Relaxed structures: P63/mmc WSe2(0001) on P63mc PbI2(0001) [4H polytype]

7 cells of WSe2(0001) on 4 of PbI2(0001), with [1-540] along [11-20]; the film is strained by +4.7% and +4.7% in the plane and −2.0% along its normal. The learned potential PET-MAD placed the film on the substrate, for up to three pairs of terminations. DFT then relaxed up to 6 Å on each side of the interface, with the rest of the substrate held and the rest of the film rigid, and the same atoms of each slab alone.

The interface (32 I, 16 Pb, 56 Se and 28 W atoms), relaxed in r2SCAN+rVV10:
132
Lattice="9.1394 0 0 -4.5697 7.915 0 0 0 64.8" pbc="T T F"
I -0.002 2.634 6.712
I 4.567 2.634 6.712
I -2.287 6.591 6.712
I 2.283 6.591 6.712
Pb 2.284 1.314 8.597
Pb 6.854 1.314 8.597
Pb -0.001 5.271 8.597
Pb 4.569 5.271 8.597
I 2.281 3.953 10.474
I 6.851 3.953 10.474
I -0.004 7.91 10.474
I 4.566 7.91 10.474
I 2.285 1.319 13.803
I 6.855 1.319 13.803
I 0 5.277 13.803
I 4.57 5.277 13.803
Pb 0 2.638 15.685
Pb 4.57 2.638 15.685
Pb -2.285 6.596 15.685
Pb 2.285 6.596 15.685
I 0 0 17.565
I 4.57 0 17.565
I -2.285 3.957 17.565
I 2.285 3.957 17.565
I 0 2.638 20.863
I 4.57 2.638 20.863
I -2.285 6.596 20.863
I 2.285 6.596 20.863
Pb 2.285 1.319 22.745
Pb 6.855 1.319 22.745
Pb 0 5.277 22.745
Pb 4.57 5.277 22.745
I 0 0 24.626
I 4.57 0 24.626
I -2.285 3.957 24.626
I 2.285 3.957 24.626
I 6.851 1.343 27.93
I 4.57 5.25 27.933
I -0.05 5.279 27.926
I 2.264 1.322 27.957
Pb 4.563 2.631 29.828
Pb -0.021 2.655 29.823
Pb -2.312 6.59 29.825
Pb 2.264 6.593 29.77
I 9.075 0.008 31.665
I 2.296 3.986 31.685
I 6.831 3.96 31.72
I 0.007 7.873 31.683
Se 3.978 0.97 35.316
Se 7.251 2.087 35.303
Se 1.366 3.216 35.315
Se 4.635 4.355 35.301
Se -1.235 5.491 35.304
Se 2.028 6.615 35.3
Se -3.84 7.745 35.322
W 5.942 0.586 36.919
W 0.065 1.714 36.929
W 3.329 2.851 36.925
W 6.595 3.978 36.914
W 0.72 5.109 36.919
W 3.984 6.238 36.921
W -1.888 7.37 36.93
Se 3.988 0.966 38.54
Se 7.244 2.094 38.534
Se 1.371 3.226 38.539
Se 4.641 4.356 38.534
Se -1.236 5.48 38.535
Se 2.026 6.616 38.532
Se -3.849 7.743 38.543
Se 5.946 0.583 41.731
Se 0.071 1.714 41.731
Se 3.335 2.845 41.731
Se 6.599 3.975 41.731
Se 0.723 5.106 41.731
Se 3.987 6.237 41.731
Se -1.888 7.368 41.731
W 3.988 0.961 43.347
W 7.252 2.092 43.347
W 1.377 3.222 43.347
W 4.64 4.353 43.347
W -1.235 5.484 43.347
W 2.029 6.614 43.347
W -3.846 7.745 43.347
Se 5.946 0.583 44.962
Se 0.071 1.714 44.962
Se 3.335 2.845 44.962
Se 6.599 3.975 44.962
Se 0.723 5.106 44.962
Se 3.988 6.237 44.962
Se -1.888 7.368 44.962
Se 3.986 0.961 48.139
Se 7.25 2.092 48.139
Se 1.375 3.223 48.139
Se 4.639 4.354 48.139
Se -1.236 5.484 48.139
Se 2.028 6.615 48.139
Se -3.848 7.746 48.139
W 5.946 0.584 49.755
W 0.07 1.715 49.755
W 3.334 2.846 49.755
W 6.598 3.976 49.755
W 0.723 5.107 49.755
W 3.987 6.238 49.755
W -1.888 7.369 49.755
Se 3.986 0.96 51.37
Se 7.25 2.091 51.37
Se 1.375 3.222 51.37
Se 4.639 4.352 51.37
Se -1.236 5.483 51.37
Se 2.028 6.614 51.37
Se -3.848 7.745 51.37
Se 5.957 0.58 54.72
Se 0.082 1.711 54.72
Se 3.346 2.842 54.72
Se 6.61 3.972 54.72
Se 0.735 5.103 54.72
Se 3.999 6.234 54.72
Se -1.877 7.364 54.72
W 3.997 0.957 56.331
W 7.261 2.087 56.331
W 1.386 3.218 56.331
W 4.65 4.349 56.331
W -1.225 5.479 56.331
W 2.039 6.61 56.331
W -3.837 7.741 56.331
Se 5.958 0.579 57.945
Se 0.083 1.71 57.945
Se 3.347 2.84 57.945
Se 6.611 3.971 57.945
Se 0.735 5.102 57.945
Se 4 6.233 57.945
Se -1.876 7.363 57.945

The strained slab of P63/mmc WSe2(0001) alone (56 Se and 28 W atoms), relaxed in r2SCAN+rVV10:
84
Lattice="9.1394 0 0 -4.5697 7.915 0 0 0 35.84" pbc="T T F"
Se 3.971 0.955 6.563
Se 7.235 2.086 6.562
Se 1.36 3.217 6.562
Se 4.624 4.348 6.562
Se -1.252 5.478 6.562
Se 2.012 6.609 6.562
Se -3.863 7.74 6.562
W 5.929 0.579 8.177
W 0.053 1.709 8.177
W 3.317 2.84 8.177
W 6.581 3.971 8.177
W 0.706 5.102 8.177
W 3.97 6.232 8.177
W -1.905 7.363 8.177
Se 3.971 0.955 9.791
Se 7.235 2.086 9.791
Se 1.36 3.217 9.791
Se 4.624 4.347 9.791
Se -1.252 5.478 9.791
Se 2.012 6.609 9.791
Se -3.863 7.739 9.791
Se 5.932 0.562 13.102
Se 0.057 1.692 13.102
Se 3.321 2.823 13.102
Se 6.585 3.954 13.102
Se 0.709 5.085 13.102
Se 3.974 6.215 13.102
Se -1.902 7.346 13.102
W 3.974 0.939 14.718
W 7.238 2.07 14.718
W 1.363 3.201 14.718
W 4.627 4.332 14.718
W -1.249 5.462 14.718
W 2.015 6.593 14.718
W -3.86 7.724 14.718
Se 5.932 0.562 16.333
Se 0.057 1.692 16.333
Se 3.321 2.823 16.333
Se 6.585 3.954 16.333
Se 0.71 5.085 16.333
Se 3.974 6.215 16.333
Se -1.902 7.346 16.333
Se 3.972 0.94 19.511
Se 7.236 2.071 19.511
Se 1.361 3.201 19.511
Se 4.625 4.332 19.511
Se -1.25 5.463 19.511
Se 2.014 6.593 19.511
Se -3.861 7.724 19.511
W 5.932 0.563 21.126
W 0.056 1.694 21.126
W 3.32 2.824 21.126
W 6.584 3.955 21.126
W 0.709 5.086 21.126
W 3.973 6.216 21.126
W -1.902 7.347 21.126
Se 3.972 0.939 22.742
Se 7.236 2.069 22.742
Se 1.361 3.2 22.742
Se 4.625 4.331 22.742
Se -1.25 5.462 22.742
Se 2.014 6.592 22.742
Se -3.862 7.723 22.742
Se 5.943 0.559 26.092
Se 0.068 1.689 26.092
Se 3.332 2.82 26.092
Se 6.596 3.951 26.092
Se 0.721 5.082 26.092
Se 3.985 6.212 26.092
Se -1.891 7.343 26.092
W 3.983 0.935 27.702
W 7.247 2.066 27.702
W 1.372 3.197 27.702
W 4.636 4.327 27.702
W -1.239 5.458 27.702
W 2.025 6.589 27.702
W -3.85 7.719 27.702
Se 5.944 0.558 29.317
Se 0.069 1.688 29.317
Se 3.333 2.819 29.317
Se 6.597 3.95 29.317
Se 0.722 5.08 29.317
Se 3.986 6.211 29.317
Se -1.89 7.342 29.317
